Relaxed structures from a DFT study of O on Te's site at the coherent twin boundary on (111) in ZnTe (F-43m)

They can include metastable forms and reference structures, such as a clean host or a free molecule. Learned potentials proposed many of the starting structures, and made any amorphous part.

A guest at one site (OTe119Zn120), relaxed in r2SCAN:
240
Lattice="12.9704 -7.4884 0 0 14.9769 0 0 0 35.3345" pbc="T T T"
Zn 10.804 -3.765 0.004
Zn 4.31 0.012 0.004
Zn 8.647 -0.002 0.004
Zn 2.167 3.723 0.004
Zn 10.828 3.747 0.004
Zn 4.324 7.486 0.003
Zn 8.661 7.5 0.004
Zn 2.143 11.235 0.004
Zn 0 14.975 0.546
Te 10.886 -3.87 2.639
Te 4.178 -0.008 2.639
Te 8.647 -0.002 2.647
Te 2.084 3.618 2.639
Te 6.497 3.749 2.629
Te 10.877 3.871 2.639
Te 0 7.472 2.629
Te 4.324 7.486 2.647
Te 8.793 7.481 2.639
Te 6.473 11.237 2.629
Te 2.094 11.359 2.639
O 0 14.975 2.635
Zn 0 1.974 3.329
Zn 11.258 6.497 3.329
Zn 1.713 13.986 3.329
Zn 10.828 -1.321 3.498
Zn 6.415 -1.231 3.497
Zn 4.322 2.493 3.484
Zn 8.699 2.546 3.498
Zn 2.143 6.167 3.497
Zn 6.556 6.257 3.498
Zn 0 9.985 3.484
Zn 4.272 10.034 3.498
Zn 8.649 9.981 3.484
Te 0 2.408 6.021
Te 10.883 6.281 6.021
Te 2.088 13.769 6.021
Te 10.804 -1.27 6.14
Te 6.47 -1.236 6.14
Te 4.319 2.491 6.138
Te 8.667 2.5 6.14
Te 2.167 6.218 6.14
Te 6.5 6.253 6.14
Te 0 9.988 6.138
Te 4.304 9.988 6.14
Te 8.652 9.98 6.138
Zn 0 4.928 6.949
Zn 8.701 5.021 6.95
Zn 4.27 12.51 6.949
Zn 8.631 -2.508 7.025
Zn 2.146 1.237 7.027
Zn 10.826 1.236 7.025
Zn 6.485 1.265 7.025
Zn 4.34 4.981 7.025
Zn 2.145 8.725 7.025
Zn 10.825 8.725 7.027
Zn 6.486 8.753 7.025
Zn 0 12.497 7.027
Te 0 4.962 9.632
Te 8.671 5.005 9.632
Te 4.299 12.493 9.632
Te 8.637 -2.497 9.682
Te 2.162 1.246 9.68
Te 10.813 1.237 9.682
Te 6.491 1.255 9.682
Te 4.334 4.991 9.682
Te 2.158 8.725 9.682
Te 6.479 8.743 9.682
Te 10.809 8.735 9.68
Te 0 12.479 9.68
Zn 10.818 -1.267 10.554
Zn 6.465 -1.249 10.554
Zn 0 2.489 10.573
Zn 4.326 2.496 10.57
Zn 8.658 2.511 10.554
Zn 2.153 6.221 10.554
Zn 6.505 6.239 10.554
Zn 10.813 6.241 10.573
Zn 0 9.98 10.57
Zn 4.313 10 10.554
Zn 8.645 9.984 10.57
Zn 2.157 13.73 10.573
Te 8.647 -4.994 13.22
Te 6.479 -1.251 13.207
Te 10.813 -1.254 13.207
Te 2.162 -1.25 13.22
Te 0 2.495 13.22
Te 4.324 2.495 13.22
Te 8.649 2.501 13.207
Te 2.158 6.234 13.207
Te 6.492 6.237 13.207
Te 10.809 6.239 13.22
Te 0 9.983 13.22
Te 4.322 9.989 13.207
Zn 6.484 -3.745 14.103
Zn 10.809 -3.746 14.108
Zn 0 -0.002 14.108
Zn 4.324 -0.001 14.108
Zn 8.647 -0.002 14.087
Zn 2.162 3.743 14.108
Zn 6.487 3.744 14.104
Zn 10.809 3.742 14.108
Zn 0 7.485 14.104
Zn 4.324 7.487 14.087
Zn 8.647 7.487 14.108
Zn 2.162 11.231 14.108
Te 8.647 -0.001 16.744
Te 4.324 7.487 16.744
Te 6.485 -3.745 16.756
Te 10.809 -3.745 16.759
Te 0 -0.001 16.759
Te 4.325 -0.001 16.759
Te 2.163 3.743 16.759
Te 6.486 3.743 16.756
Te 10.809 3.742 16.759
Te 0 7.486 16.756
Te 8.647 7.487 16.759
Te 2.162 11.231 16.759
Zn 10.809 -6.242 17.648
Zn 4.324 -2.498 17.647
Zn 8.646 -2.495 17.644
Zn 2.162 1.247 17.648
Zn 6.489 1.246 17.644
Zn 10.807 1.244 17.644
Zn 0 4.991 17.647
Zn 4.325 4.994 17.644
Zn 8.647 4.991 17.648
Zn 2.164 8.733 17.644
Zn 6.483 8.735 17.644
Zn 0 12.479 17.648
Te 10.809 -6.242 20.299
Te 4.324 -2.498 20.299
Te 8.647 -2.496 20.298
Te 2.162 1.247 20.299
Te 6.487 1.246 20.298
Te 10.808 1.245 20.298
Te 0 4.991 20.299
Te 4.324 4.992 20.298
Te 8.647 4.991 20.299
Te 2.163 8.734 20.298
Te 6.484 8.734 20.298
Te 0 12.479 20.299
Zn 8.646 -4.993 21.185
Zn 6.485 -1.25 21.19
Zn 10.81 -1.25 21.19
Zn 2.162 -1.25 21.188
Zn 0 2.495 21.188
Zn 4.325 2.495 21.185
Zn 8.647 2.495 21.19
Zn 2.162 6.238 21.19
Zn 6.486 6.238 21.19
Zn 10.809 6.239 21.189
Zn 0 9.982 21.185
Zn 4.324 9.984 21.19
Te 8.649 -4.995 23.838
Te 6.484 -1.252 23.842
Te 2.162 -1.25 23.84
Te 10.812 -1.25 23.842
Te 0.001 2.495 23.84
Te 4.322 2.494 23.838
Te 8.646 2.497 23.842
Te 2.16 6.239 23.842
Te 6.487 6.237 23.842
Te 10.809 6.239 23.84
Te 0 9.985 23.838
Te 4.325 9.985 23.842
Zn 6.491 -3.749 24.74
Zn 10.809 -3.747 24.736
Zn 0 -0.002 24.733
Zn 4.323 -0.001 24.736
Zn 8.647 -0.002 24.729
Zn 2.162 3.741 24.736
Zn 6.48 3.739 24.74
Zn 10.81 3.743 24.736
Zn 0 7.493 24.74
Zn 4.324 7.487 24.729
Zn 8.649 7.487 24.736
Zn 2.161 11.232 24.736
Te 10.813 -3.747 27.399
Te 4.322 -0.005 27.399
Te 8.647 -0.002 27.388
Te 2.159 3.742 27.399
Te 6.47 3.733 27.403
Te 10.808 3.745 27.399
Te 0.001 7.504 27.403
Te 4.324 7.487 27.388
Te 8.649 7.484 27.399
Te 2.164 11.234 27.399
Te 6.501 11.222 27.403
Te 0.001 14.975 27.395
Zn 6.489 -1.254 28.28
Zn 10.811 -1.245 28.28
Zn 0.001 2.49 28.293
Zn 4.307 2.484 28.314
Zn 8.643 2.494 28.28
Zn 2.16 6.243 28.28
Zn 6.483 6.234 28.28
Zn 10.813 6.24 28.293
Zn 0.001 10.002 28.314
Zn 4.329 9.982 28.28
Zn 8.664 9.973 28.314
Zn 2.159 13.729 28.293
Te 6.492 -1.257 30.926
Te 10.812 -1.242 30.926
Te 0.001 2.493 30.947
Te 8.639 2.492 30.926
Te 2.16 6.247 30.926
Te 6.48 6.232 30.926
Te 10.81 6.239 30.947
Te 4.332 9.981 30.926
Te 2.161 13.727 30.947
Te 4.287 2.473 30.972
Te 0 10.025 30.972
Te 8.684 9.961 30.972
Zn 8.656 -2.502 31.812
Zn 6.478 1.24 31.811
Zn 10.808 1.256 31.811
Zn 0 4.997 31.814
Zn 4.315 4.986 31.812
Zn 8.641 4.987 31.814
Zn 2.163 8.744 31.811
Zn 6.494 8.729 31.811
Zn 4.33 12.475 31.814
Zn 2.116 1.219 31.892
Zn 10.855 8.708 31.892
Zn 0 12.532 31.892
Te 8.655 -2.502 34.458
Te 6.479 1.241 34.458
Te 10.808 1.254 34.458
Te 0 4.981 34.454
Te 4.316 4.987 34.458
Te 8.655 4.994 34.454
Te 2.163 8.743 34.458
Te 6.492 8.73 34.458
Te 4.316 12.483 34.454
Te 2.077 1.197 34.573
Te 10.894 8.685 34.573
Te 0 12.576 34.573
Zn 6.491 3.745 35.318
Zn 0 7.479 35.318
Zn 6.48 11.234 35.318

A guest at one site (OTe119Zn120), relaxed in r2SCAN:
240
Lattice="12.9704 -7.4884 0 0 14.9769 0 0 0 35.3345" pbc="T T T"
Te 6.485 -3.743 2.628
Te 10.808 -3.743 2.628
Te 0 0.001 2.627
Te 4.324 0.002 2.628
Te 8.647 0.001 2.628
Te 2.163 3.745 2.628
Te 6.486 3.745 2.628
Te 10.809 3.744 2.628
Te 0 7.489 2.628
Te 4.324 7.489 2.628
Te 8.646 7.49 2.628
Te 2.161 11.233 2.628
Zn 8.646 -4.991 3.512
Zn 2.163 -1.248 3.508
Zn 6.486 -1.247 3.511
Zn 10.808 -1.247 3.511
Zn 0 2.498 3.508
Zn 4.325 2.498 3.512
Zn 8.647 2.496 3.511
Zn 2.162 6.241 3.511
Zn 6.485 6.242 3.511
Zn 10.808 6.241 3.508
Zn 0 9.984 3.512
Zn 4.323 9.985 3.511
Te 8.644 -4.99 6.163
Te 2.163 -1.248 6.158
Te 6.486 -1.246 6.161
Te 10.807 -1.247 6.161
Te 0 2.498 6.158
Te 4.326 2.498 6.163
Te 8.648 2.495 6.161
Te 2.164 6.241 6.161
Te 6.484 6.242 6.161
Te 10.807 6.24 6.158
Te 0 9.982 6.163
Te 4.323 9.984 6.161
Zn 10.808 -6.239 7.041
Zn 4.326 -2.497 7.045
Zn 2.163 1.249 7.041
Zn 0 4.996 7.045
Zn 8.645 4.992 7.045
Zn 0 12.48 7.041
Zn 8.646 -2.494 7.055
Zn 6.487 1.249 7.055
Zn 10.808 1.247 7.055
Zn 4.325 4.994 7.055
Zn 2.163 8.736 7.055
Zn 6.484 8.737 7.055
Te 10.805 -6.238 9.702
Te 4.332 -2.501 9.706
Te 8.642 -2.493 9.715
Te 10.808 1.243 9.715
Te 2.165 1.25 9.702
Te 6.49 1.25 9.715
Te 0 5.003 9.706
Te 4.328 4.996 9.715
Te 8.638 4.987 9.706
Te 2.162 8.731 9.715
Te 6.48 8.739 9.715
Te 0 12.477 9.702
Zn 8.642 -4.99 10.597
Zn 2.171 -1.253 10.564
Zn 10.804 -1.253 10.614
Zn 6.483 -1.241 10.614
Zn 0 2.507 10.564
Zn 4.328 2.499 10.597
Zn 8.654 2.495 10.614
Zn 2.167 6.235 10.614
Zn 6.488 6.247 10.614
Zn 10.8 6.235 10.564
Zn 0 9.979 10.597
Zn 4.316 9.983 10.614
Te 8.641 -4.989 13.241
Te 2.203 -1.272 13.228
Te 0 2.543 13.228
Te 4.33 2.5 13.241
Te 10.768 6.217 13.228
Te 0 9.977 13.241
Te 10.806 -1.259 13.261
Te 6.478 -1.24 13.261
Te 8.658 2.499 13.261
Te 2.165 6.229 13.261
Te 6.494 6.248 13.261
Te 4.313 9.987 13.261
Zn 0 0 13.609
Zn 6.481 -3.742 14.136
Zn 6.49 3.747 14.136
Zn 0 7.483 14.136
Zn 10.781 -3.747 14.175
Zn 4.336 0.025 14.175
Zn 8.647 0 14.152
Zn 2.19 3.742 14.175
Zn 10.825 3.721 14.175
Zn 4.324 7.488 14.152
Zn 8.635 7.514 14.175
Zn 2.146 11.209 14.175
Te 10.885 -3.903 16.797
Te 6.501 -3.754 16.774
Te 4.149 0.013 16.797
Te 8.647 0 16.79
Te 2.087 3.586 16.797
Te 6.47 3.735 16.774
Te 10.908 3.888 16.797
Te 0 7.506 16.774
Te 4.324 7.488 16.79
Te 8.822 7.501 16.797
Te 2.063 11.377 16.797
O 0 -0.001 17.26
Zn 11.309 -6.53 17.622
Zn 8.716 -2.555 17.635
Zn 4.32 -2.494 17.621
Zn 1.662 0.959 17.622
Zn 6.401 1.217 17.636
Zn 10.826 1.336 17.635
Zn 4.255 4.933 17.636
Zn 0 4.987 17.621
Zn 8.651 4.994 17.621
Zn 6.57 8.706 17.635
Zn 2.146 8.825 17.635
Zn 0 13.058 17.622
Te 10.852 -6.266 20.262
Te 4.317 -2.493 20.282
Te 8.661 -2.502 20.282
Te 2.119 1.223 20.262
Te 6.474 1.238 20.282
Te 10.807 1.262 20.282
Te 0 4.983 20.282
Te 4.31 4.986 20.282
Te 8.655 4.996 20.282
Te 6.497 8.727 20.282
Te 2.164 8.751 20.282
Te 0 12.53 20.262
Zn 8.677 -5.01 21.129
Zn 4.294 2.478 21.129
Zn 0 10.018 21.129
Zn 6.484 -1.262 21.159
Zn 2.152 -1.243 21.199
Zn 10.821 -1.244 21.159
Zn 0 2.484 21.199
Zn 8.637 2.503 21.159
Zn 2.15 6.245 21.159
Zn 6.487 6.227 21.159
Zn 10.819 6.246 21.199
Zn 4.334 9.992 21.159
Te 8.659 -5 23.79
Te 2.165 -1.25 23.837
Te 6.489 -1.252 23.809
Te 10.81 -1.244 23.809
Te 0 2.499 23.837
Te 4.312 2.489 23.79
Te 8.642 2.495 23.809
Te 2.161 6.245 23.809
Te 6.482 6.236 23.809
Te 10.806 6.238 23.837
Te 0 9.998 23.79
Te 4.329 9.983 23.809
Zn 6.497 -3.751 24.689
Zn 10.805 -3.74 24.703
Zn 0 0 24.714
Zn 4.329 0.001 24.703
Zn 8.647 0 24.697
Zn 2.166 3.748 24.703
Zn 6.474 3.737 24.689
Zn 10.807 3.738 24.703
Zn 0 7.501 24.689
Zn 4.324 7.488 24.697
Zn 8.641 7.489 24.703
Zn 2.164 11.227 24.703
Te 6.489 -3.746 27.352
Te 10.807 -3.742 27.362
Te 0 0 27.371
Te 4.327 0.001 27.362
Te 8.647 0 27.358
Te 2.164 3.746 27.362
Te 6.482 3.743 27.352
Te 10.808 3.741 27.362
Te 0 7.492 27.352
Te 4.324 7.489 27.358
Te 8.644 7.49 27.362
Te 2.163 11.23 27.362
Zn 8.646 -4.991 28.249
Zn 6.488 -1.251 28.245
Zn 2.165 -1.249 28.248
Zn 10.81 -1.245 28.245
Zn 0 2.5 28.248
Zn 4.325 2.497 28.25
Zn 8.644 2.496 28.245
Zn 2.161 6.244 28.245
Zn 6.483 6.238 28.245
Zn 10.806 6.239 28.248
Zn 0 9.984 28.25
Zn 4.327 9.984 28.245
Te 8.647 -4.992 30.897
Te 2.163 -1.248 30.897
Te 6.486 -1.249 30.894
Te 10.809 -1.246 30.894
Te 0 2.498 30.897
Te 4.324 2.497 30.897
Te 8.646 2.497 30.894
Te 2.161 6.242 30.894
Te 6.485 6.24 30.894
Te 10.807 6.24 30.897
Te 0 9.985 30.897
Te 4.325 9.985 30.894
Zn 10.809 -6.24 31.778
Zn 4.325 -2.496 31.779
Zn 8.648 -2.495 31.778
Zn 2.162 1.248 31.778
Zn 6.485 1.247 31.778
Zn 10.808 1.249 31.778
Zn 0 4.994 31.779
Zn 4.323 4.993 31.778
Zn 8.646 4.992 31.779
Zn 2.163 8.738 31.778
Zn 6.485 8.736 31.778
Zn 0 12.482 31.778
Te 10.809 -6.24 34.429
Te 4.324 -2.496 34.429
Te 8.647 -2.495 34.429
Te 2.162 1.249 34.429
Te 6.485 1.249 34.428
Te 10.808 1.249 34.428
Te 0 4.993 34.429
Te 4.323 4.993 34.428
Te 8.647 4.993 34.429
Te 2.162 8.737 34.428
Te 6.485 8.737 34.428
Te 0 12.481 34.429
Zn 6.486 -3.744 35.312
Zn 10.809 -3.743 35.312
Zn 0 0.001 35.311
Zn 4.324 0.001 35.312
Zn 8.647 0.001 35.312
Zn 2.162 3.745 35.312
Zn 6.485 3.745 35.312
Zn 10.809 3.745 35.312
Zn 0 7.49 35.312
Zn 4.324 7.489 35.312
Zn 8.647 7.489 35.312
Zn 2.162 11.233 35.312

A guest at one site (OTe119Zn120), relaxed in r2SCAN:
240
Lattice="12.9704 -7.4884 0 0 14.9769 0 0 0 35.3345" pbc="T T T"
Te 10.804 -3.748 2.64
Te 4.318 -0.004 2.639
Te 8.641 -0.006 2.647
Te 12.964 -0.002 2.641
Te 2.155 3.742 2.638
Te 6.478 3.74 2.639
Te 10.803 3.742 2.639
Te 4.316 7.486 2.647
Te 8.642 7.484 2.639
Te 12.965 7.485 2.64
Te 2.157 11.23 2.64
Te 6.481 11.228 2.641
Zn 12.965 -4.996 3.527
Zn 6.476 -1.255 3.532
Zn 10.806 -1.254 3.533
Zn 4.314 2.491 3.527
Zn 8.641 2.493 3.527
Zn 12.964 2.495 3.528
Zn 2.151 6.236 3.532
Zn 6.48 6.236 3.527
Zn 10.803 6.237 3.529
Zn 4.317 9.985 3.533
Zn 8.643 9.979 3.528
Zn 2.156 13.726 3.527
Te 12.959 -5.003 6.178
Te 6.464 -1.261 6.182
Te 10.804 -1.262 6.184
Te 4.305 2.485 6.176
Te 8.636 2.492 6.176
Te 12.958 2.494 6.177
Te 2.139 6.228 6.182
Te 6.476 6.233 6.176
Te 10.798 6.234 6.179
Te 4.309 9.987 6.184
Te 8.639 9.975 6.177
Te 2.147 13.724 6.178
Zn 8.633 -2.503 7.064
Zn 12.957 -2.521 7.099
Zn 2.143 1.237 7.081
Zn 6.472 1.24 7.056
Zn 10.798 1.238 7.064
Zn 4.31 4.985 7.056
Zn 8.638 4.987 7.077
Zn 12.959 4.989 7.077
Zn 2.148 8.728 7.064
Zn 6.471 8.732 7.064
Zn 10.801 8.728 7.077
Zn 4.295 12.481 7.099
Te 8.622 -2.507 9.72
Te 2.137 1.234 9.745
Te 6.467 1.237 9.711
Te 10.795 1.231 9.72
Te 4.305 4.983 9.712
Te 8.642 4.99 9.737
Te 12.952 4.984 9.738
Te 2.14 8.721 9.72
Te 6.463 8.734 9.72
Te 10.792 8.725 9.738
Te 12.951 -2.554 9.767
Te 4.264 12.493 9.767
Zn 6.459 -1.259 10.604
Zn 10.792 -1.268 10.607
Zn 4.308 2.488 10.596
Zn 8.63 2.483 10.596
Zn 12.952 2.483 10.616
Zn 2.139 6.223 10.604
Zn 6.465 6.232 10.596
Zn 10.808 6.24 10.646
Zn 4.297 9.98 10.607
Zn 8.626 9.976 10.616
Zn 12.949 -5.058 10.709
Zn 2.095 13.744 10.709
Te 6.453 -1.26 13.25
Te 4.308 2.488 13.24
Te 8.62 2.471 13.24
Te 2.135 6.219 13.25
Te 6.45 6.23 13.24
Te 10.791 -1.27 13.252
Te 12.955 2.498 13.256
Te 10.802 6.237 13.297
Te 4.296 9.981 13.252
Te 8.641 9.971 13.256
Te 12.944 -5.132 13.384
Te 2.027 13.776 13.384
Zn 10.821 -3.758 14.143
Zn 4.271 -0.014 14.086
Zn 8.626 -0.021 14.126
Zn 12.947 0.001 14.115
Zn 2.123 3.707 14.086
Zn 6.472 3.737 14.119
Zn 10.765 3.733 14.119
Zn 4.295 7.481 14.126
Zn 8.615 7.457 14.119
Zn 6.474 11.212 14.114
Zn 2.156 11.251 14.143
Zn 12.813 7.398 14.672
O 12.549 7.246 16.596
Te 10.878 -3.911 16.777
Te 6.497 -3.736 16.764
Te 4.378 -0.026 16.751
Te 8.704 -0.033 16.772
Te 6.475 3.739 16.768
Te 2.166 3.805 16.751
Te 10.822 3.795 16.754
Te 0.013 7.495 16.764
Te 8.697 7.476 16.754
Te 4.323 7.555 16.772
Te 2.052 11.377 16.777
Zn 12.83 5.487 17.384
Zn 11.167 8.369 17.384
Zn 8.721 -2.571 17.633
Zn 6.552 1.236 17.648
Zn 10.844 1.293 17.637
Zn 8.64 4.988 17.623
Zn 4.346 5.057 17.648
Zn 6.541 8.745 17.637
Zn 2.134 8.839 17.633
Zn 12.924 -2.494 17.651
Zn 4.302 12.44 17.651
Zn 2.618 1.512 17.822
Te 10.899 -6.282 20.12
Te 0.009 12.58 20.12
Te 4.352 -2.489 20.292
Te 8.691 -2.497 20.278
Te 2.186 1.262 20.343
Te 6.519 1.255 20.294
Te 10.835 1.28 20.282
Te 0.021 5.014 20.292
Te 4.346 5.018 20.294
Te 8.678 5.01 20.282
Te 6.526 8.743 20.282
Te 2.183 8.775 20.278
Zn 8.742 -5.022 21.083
Zn 0.022 10.082 21.083
Zn 12.942 -4.975 21.15
Zn 6.524 -1.249 21.165
Zn 10.834 -1.218 21.169
Zn 4.376 2.526 21.193
Zn 8.676 2.525 21.172
Zn 2.18 6.275 21.165
Zn 6.525 6.251 21.172
Zn 10.857 6.268 21.158
Zn 4.362 9.991 21.169
Zn 2.162 13.696 21.15
Te 8.698 -4.994 23.757
Te 2.177 -1.237 23.799
Te 6.513 -1.243 23.811
Te 10.831 -1.229 23.814
Te 0.017 2.504 23.799
Te 4.35 2.511 23.83
Te 8.67 2.51 23.819
Te 2.18 6.262 23.811
Te 6.509 6.253 23.819
Te 10.832 6.254 23.802
Te 0.024 10.03 23.757
Te 4.351 9.994 23.814
Zn 6.533 -3.75 24.676
Zn 10.83 -3.733 24.696
Zn 0.017 0.01 24.7
Zn 4.344 0.002 24.695
Zn 8.668 0.015 24.706
Zn 2.174 3.761 24.695
Zn 6.515 3.761 24.715
Zn 10.837 3.76 24.696
Zn 0.019 7.533 24.676
Zn 4.347 7.5 24.706
Zn 8.675 7.505 24.696
Zn 2.182 11.245 24.696
Te 6.51 -3.741 27.343
Te 0.016 7.508 27.343
Te 10.825 -3.734 27.355
Te 0.017 0.01 27.359
Te 4.339 0.006 27.355
Te 8.662 0.01 27.363
Te 2.175 3.755 27.355
Te 6.502 3.754 27.371
Te 10.827 3.754 27.356
Te 4.34 7.496 27.363
Te 8.665 7.499 27.356
Te 2.179 11.241 27.355
Zn 2.177 -1.241 28.249
Zn 6.501 -1.247 28.245
Zn 10.829 -1.235 28.243
Zn 0.014 2.506 28.249
Zn 4.336 2.503 28.249
Zn 10.825 6.249 28.249
Zn 2.171 6.253 28.245
Zn 4.345 9.995 28.243
Zn 8.666 -4.984 28.252
Zn 8.667 2.506 28.254
Zn 6.504 6.252 28.254
Zn 0.017 9.996 28.252
Te 8.656 -4.987 30.9
Te 2.171 -1.244 30.898
Te 6.494 -1.245 30.894
Te 10.82 -1.242 30.894
Te 0.009 2.501 30.898
Te 4.331 2.5 30.898
Te 8.658 2.501 30.901
Te 2.169 6.246 30.894
Te 6.495 6.247 30.901
Te 10.818 6.245 30.898
Te 0.01 9.989 30.9
Te 4.334 9.991 30.894
Zn 10.817 -6.236 31.786
Zn 4.332 -2.492 31.786
Zn 8.657 -2.49 31.784
Zn 2.169 1.252 31.786
Zn 6.494 1.251 31.784
Zn 10.818 1.251 31.788
Zn 0.008 4.997 31.785
Zn 4.33 4.998 31.784
Zn 8.656 4.997 31.788
Zn 2.172 8.741 31.784
Zn 6.493 8.742 31.788
Zn 0.008 12.485 31.786
Te 10.811 -6.24 34.436
Te 4.326 -2.496 34.435
Te 8.649 -2.495 34.435
Te 2.163 1.249 34.436
Te 6.488 1.247 34.435
Te 10.81 1.248 34.438
Te 0.002 4.994 34.435
Te 4.324 4.994 34.435
Te 8.648 4.993 34.437
Te 2.164 8.737 34.435
Te 6.486 8.737 34.438
Te 0.002 12.482 34.436
Zn 6.487 -3.744 35.325
Zn 10.81 -3.743 35.324
Zn 0.001 0 35.324
Zn 4.325 0 35.323
Zn 8.648 -0.001 35.33
Zn 2.163 3.745 35.323
Zn 6.485 3.744 35.323
Zn 10.81 3.745 35.324
Zn 0.002 7.489 35.325
Zn 4.324 7.489 35.33
Zn 8.648 7.489 35.324
Zn 2.163 11.233 35.324
